Relaxed crystal structures

Cu2GaBTe4 (I-4), relaxed in r2SCAN+rVV10:
{"group": "I-4", "cell": {"a": 5.818, "c": 11.402}, "sites": [["Cu", "2a", 0, 0, 0], ["Cu", "2c", 0, 0.5, 0.25], ["B", "2b", 0, 0, 0.5], ["Ga", "2d", 0, 0.5, 0.75], ["Te", "8g", 0.2626, 0.2769, 0.1151]]}

Cu3Be2B3Te8 (P-4), relaxed in r2SCAN+rVV10:
{"group": "P-4", "cell": {"a": 5.649, "c": 10.872}, "sites": [["Be", "1a", 0, 0, 0], ["Be", "1c", 0.5, 0.5, 0], ["Cu", "2g", 0, 0.5, 0.2511], ["B", "2g", 0, 0.5, 0.7465], ["B", "1b", 0, 0, 0.5], ["Cu", "1d", 0.5, 0.5, 0.5], ["Te", "4h", 0.2736, 0.2355, 0.1277], ["Te", "4h", 0.2529, 0.7791, 0.3767]]}

BTe (P63/mmc), relaxed in r2SCAN+rVV10:
{"group": "P6_3/mmc", "cell": {"a": 3.549, "c": 15.303}, "sites": [["B", "4f", "1/3", "2/3", 0.1942], ["Te", "4f", "1/3", "2/3", 0.6255]]}

Cu2BeSiTe4 (I-4), relaxed in r2SCAN+rVV10:
{"group": "I-4", "cell": {"a": 5.872, "c": 11.488}, "sites": [["Cu", "2a", 0, 0, 0], ["Cu", "2c", 0, 0.5, 0.25], ["Be", "2b", 0, 0, 0.5], ["Si", "2d", 0, 0.5, 0.75], ["Te", "8g", 0.2578, 0.2565, 0.1205]]}

Cu5Be2B5Te12 (I-4), relaxed in r2SCAN+rVV10:
{"group": "I-4", "cell": {"a": 5.655, "c": 32.446}, "sites": [["Be", "2a", 0, 0, 0], ["Be", "2b", 0, 0, 0.5], ["Cu", "4f", 0, 0.5, 0.0842], ["B", "4f", 0, 0.5, 0.9151], ["B", "4e", 0, 0, 0.1664], ["Cu", "4e", 0, 0, 0.6688], ["B", "2c", 0, 0.5, 0.25], ["Cu", "2d", 0, 0.5, 0.75], ["Te", "8g", 0.2729, 0.2353, 0.0428], ["Te", "8g", 0.2548, 0.7776, 0.1262], ["Te", "8g", 0.2144, 0.248, 0.2087]]}

Cu3Be2B3Te8 (P2221), relaxed in r2SCAN+rVV10:
{"group": "P222_1", "cell": {"a": 5.675, "b": 21.756, "c": 5.631}, "sites": [["Be", "2c", 0, 0.065, 0.25], ["Be", "2d", 0.5, 0.9351, 0.25], ["B", "2c", 0, 0.8092, 0.25], ["Cu", "2d", 0.5, 0.193, 0.25], ["B", "2c", 0, 0.3137, 0.25], ["Cu", "2d", 0.5, 0.683, 0.25], ["Cu", "2c", 0, 0.5615, 0.25], ["B", "2d", 0.5, 0.4383, 0.25], ["Te", "2a", 0.2579, 0, 0], ["Te", "4e", 0.2402, 0.1294, 0.5178], ["Te", "4e", 0.2205, 0.2537, -0.0061], ["Te", "4e", 0.2487, 0.3768, 0.465], ["Te", "2b", 0.2847, 0.5, 0]]}

Cu3Be2B3Te8 (Pc), relaxed in r2SCAN+rVV10:
{"group": "Pn", "cell": {"a": 7.935, "b": 13.474, "c": 6.501, "beta": 90.03}, "sites": [["Be", "2a", 0, 0.0882, 0.5], ["Be", "2a", 0.494, 0.0841, 0.4985], ["Cu", "2a", 0.2523, 0.1718, 0.0006], ["B", "2a", 0.7411, 0.1628, -0.0026], ["B", "2a", 0.2653, 0.3423, 0.4951], ["Cu", "2a", 0.7564, 0.3306, 0.5017], ["Cu", "2a", 0.0115, 0.4165, 0.0051], ["B", "2a", 0.5141, 0.4113, -0.0033], ["Te", "2a", 0.9814, 0.0887, 0.8755], ["Te", "2a", 0.5129, 0.0805, 0.8748], ["Te", "2a", 0.2467, 0.18, 0.3888], ["Te", "2a", 0.7469, 0.1569, 0.3513], ["Te", "2a", 0.2771, 0.3448, 0.8529], ["Te", "2a", 0.7483, 0.3251, 0.8898], ["Te", "2a", 0.0246, 0.424, 0.3911], ["Te", "2a", 0.497, 0.4126, 0.3541]]}

CuBTe2 (Pna21), relaxed in r2SCAN+rVV10:
{"group": "Pna2_1", "cell": {"a": 6.692, "b": 7.924, "c": 6.467}, "sites": [["B", "4a", 0.0687, 0.1278, 0], ["Cu", "4a", 0.0885, 0.6249, 0.0051], ["Te", "4a", 0.0641, 0.1098, 0.3582], ["Te", "4a", 0.1031, 0.6379, 0.3937]]}
